Relaxed structures: CuZn(110) on Al2O3(01−12) (corundum structure)

The metal film is strained to fit the substrate, and the learned potential PET-MAD placed it. DFT then relaxed the substrate's upper half and the film's two nearest planes, with the rest of the film rigid.

The strained film alone (24 Cu and 24 Zn atoms), relaxed in r2SCAN+rVV10:
48
Lattice="0 5.1205 0 -14.2563 0 0 0 0 28.3474" pbc="T T F"
Zn -5.977 1.015 16.575
Zn -13.093 1.085 16.567
Zn -10.73 2.719 16.568
Zn -3.605 2.707 16.574
Zn -8.365 4.438 16.586
Zn -1.237 4.411 16.586
Cu -3.606 0.147 16.723
Cu -10.758 0.157 16.719
Cu -8.349 1.88 16.735
Cu -1.239 1.85 16.732
Cu -5.983 3.575 16.728
Cu -13.083 3.651 16.717
Cu -14.25 0.148 18.668
Cu -7.134 0.12 18.692
Zn -9.515 0.956 18.713
Zn -2.382 0.95 18.727
Cu -11.885 1.83 18.704
Cu -4.758 1.828 18.693
Zn -7.134 2.681 18.727
Zn 0 2.706 18.699
Cu -9.515 3.515 18.695
Cu -2.39 3.508 18.693
Zn -11.885 4.389 18.734
Zn -4.759 4.387 18.72
Cu -10.685 0.094 20.745
Cu -3.557 0.094 20.745
Zn -13.061 0.947 20.745
Zn -5.933 0.947 20.745
Cu -8.309 1.801 20.745
Cu -1.181 1.801 20.745
Zn -10.685 2.654 20.745
Zn -3.557 2.654 20.745
Cu -13.061 3.508 20.745
Cu -5.933 3.508 20.745
Zn -8.309 4.361 20.745
Zn -1.181 4.361 20.745
Cu -14.249 0.094 22.8
Cu -7.121 0.094 22.8
Zn -9.497 0.947 22.8
Zn -2.369 0.947 22.8
Cu -11.873 1.801 22.8
Cu -4.745 1.801 22.8
Zn -14.249 2.654 22.8
Zn -7.121 2.654 22.8
Cu -9.497 3.508 22.8
Cu -2.369 3.508 22.8
Zn -11.873 4.361 22.8
Zn -4.745 4.361 22.8

The substrate's slab alone (36 Al and 54 O atoms), relaxed in r2SCAN+rVV10:
90
Lattice="0 5.1205 0 -14.2563 0 0 0 0 28.3474" pbc="T T F"
O -13.491 1.453 5.5
O -8.739 1.453 5.5
O -3.987 1.453 5.5
O -12.646 4.013 5.5
O -7.894 4.013 5.5
O -3.142 4.013 5.5
Al -12.015 0.559 5.905
Al -7.263 0.559 5.905
Al -2.511 0.559 5.905
Al -14.122 3.12 5.905
Al -9.37 3.12 5.905
Al -4.618 3.12 5.905
O -10.951 2.035 6.42
O -6.199 2.035 6.42
O -1.447 2.035 6.42
O -10.434 4.595 6.42
O -5.682 4.595 6.42
O -0.93 4.595 6.42
Al -9.52 0.916 7.186
Al -4.768 0.916 7.186
Al -0.016 0.916 7.186
Al -11.865 3.477 7.186
Al -7.113 3.477 7.186
Al -2.361 3.477 7.186
O -12.614 0.176 7.635
O -7.862 0.176 7.635
O -3.11 0.176 7.635
O -13.524 2.736 7.635
O -8.771 2.736 7.635
O -4.019 2.736 7.635
O -10.242 1.002 8.912
O -5.49 1.002 8.912
O -0.738 1.002 8.912
O -11.143 3.562 8.912
O -6.391 3.562 8.912
O -1.639 3.562 8.912
Al -11.883 0.23 9.304
Al -7.13 0.23 9.304
Al -2.378 0.23 9.304
Al -14.255 2.791 9.304
Al -9.502 2.791 9.304
Al -4.75 2.791 9.304
O -12.8 1.672 9.998
O -8.048 1.672 9.998
O -3.296 1.672 9.998
O -13.336 4.233 9.998
O -8.584 4.233 9.998
O -3.832 4.233 9.998
Al -14.255 0.554 10.691
Al -9.502 0.554 10.691
Al -4.75 0.554 10.691
Al -11.882 3.115 10.691
Al -7.13 3.115 10.691
Al -2.378 3.115 10.691
O -10.242 2.343 11.082
O -5.49 2.343 11.082
O -0.738 2.343 11.082
O -11.143 4.903 11.082
O -6.391 4.903 11.082
O -1.639 4.903 11.082
O -13.524 0.609 12.359
O -8.772 0.609 12.359
O -4.02 0.609 12.359
O -12.613 3.169 12.359
O -7.861 3.169 12.359
O -3.109 3.169 12.359
Al -9.52 2.429 12.808
Al -4.768 2.429 12.808
Al -0.016 2.429 12.808
Al -11.865 4.989 12.808
Al -7.113 4.989 12.808
Al -2.361 4.989 12.808
O -10.951 1.31 13.573
O -6.199 1.31 13.573
O -1.447 1.31 13.573
O -10.434 3.87 13.573
O -5.682 3.87 13.573
O -0.93 3.87 13.573
Al -14.122 0.226 14.088
Al -9.37 0.226 14.088
Al -4.618 0.226 14.088
Al -12.015 2.786 14.088
Al -7.263 2.786 14.088
Al -2.511 2.786 14.088
O -13.491 1.893 14.493
O -8.739 1.893 14.493
O -3.987 1.893 14.493
O -12.646 4.453 14.493
O -7.894 4.453 14.493
O -3.142 4.453 14.493

The strained film alone (24 Cu and 24 Zn atoms), relaxed in r2SCAN+rVV10:
48
Lattice="0 5.1205 0 -14.2563 0 0 0 0 28.3474" pbc="T T F"
Zn -12.669 0.964 16.726
Zn -5.541 0.964 16.726
Zn -10.293 2.671 16.726
Zn -3.165 2.671 16.726
Zn -7.917 4.378 16.726
Zn -0.789 4.378 16.726
Cu -10.293 0.111 16.847
Cu -3.165 0.111 16.847
Cu -7.917 1.817 16.847
Cu -0.789 1.817 16.847
Cu -12.669 3.524 16.847
Cu -5.541 3.524 16.847
Cu -13.86 0.112 18.853
Cu -6.732 0.112 18.853
Zn -9.109 0.966 18.861
Zn -1.981 0.966 18.861
Cu -11.484 1.819 18.853
Cu -4.356 1.819 18.853
Zn -13.861 2.673 18.861
Zn -6.733 2.673 18.861
Cu -9.108 3.526 18.853
Cu -1.98 3.526 18.853
Zn -11.485 4.38 18.861
Zn -4.357 4.38 18.861
Cu -10.297 0.112 20.902
Cu -3.168 0.112 20.902
Zn -12.673 0.965 20.902
Zn -5.545 0.965 20.902
Cu -7.921 1.818 20.902
Cu -0.792 1.818 20.902
Zn -10.297 2.672 20.902
Zn -3.169 2.672 20.902
Cu -12.673 3.525 20.902
Cu -5.545 3.525 20.902
Zn -7.921 4.379 20.902
Zn -0.793 4.379 20.902
Cu -13.861 0.112 22.957
Cu -6.733 0.112 22.957
Zn -9.109 0.965 22.957
Zn -1.981 0.965 22.957
Cu -11.485 1.818 22.957
Cu -4.357 1.818 22.957
Zn -13.861 2.672 22.957
Zn -6.733 2.672 22.957
Cu -9.109 3.525 22.957
Cu -1.98 3.525 22.957
Zn -11.485 4.379 22.957
Zn -4.357 4.379 22.957
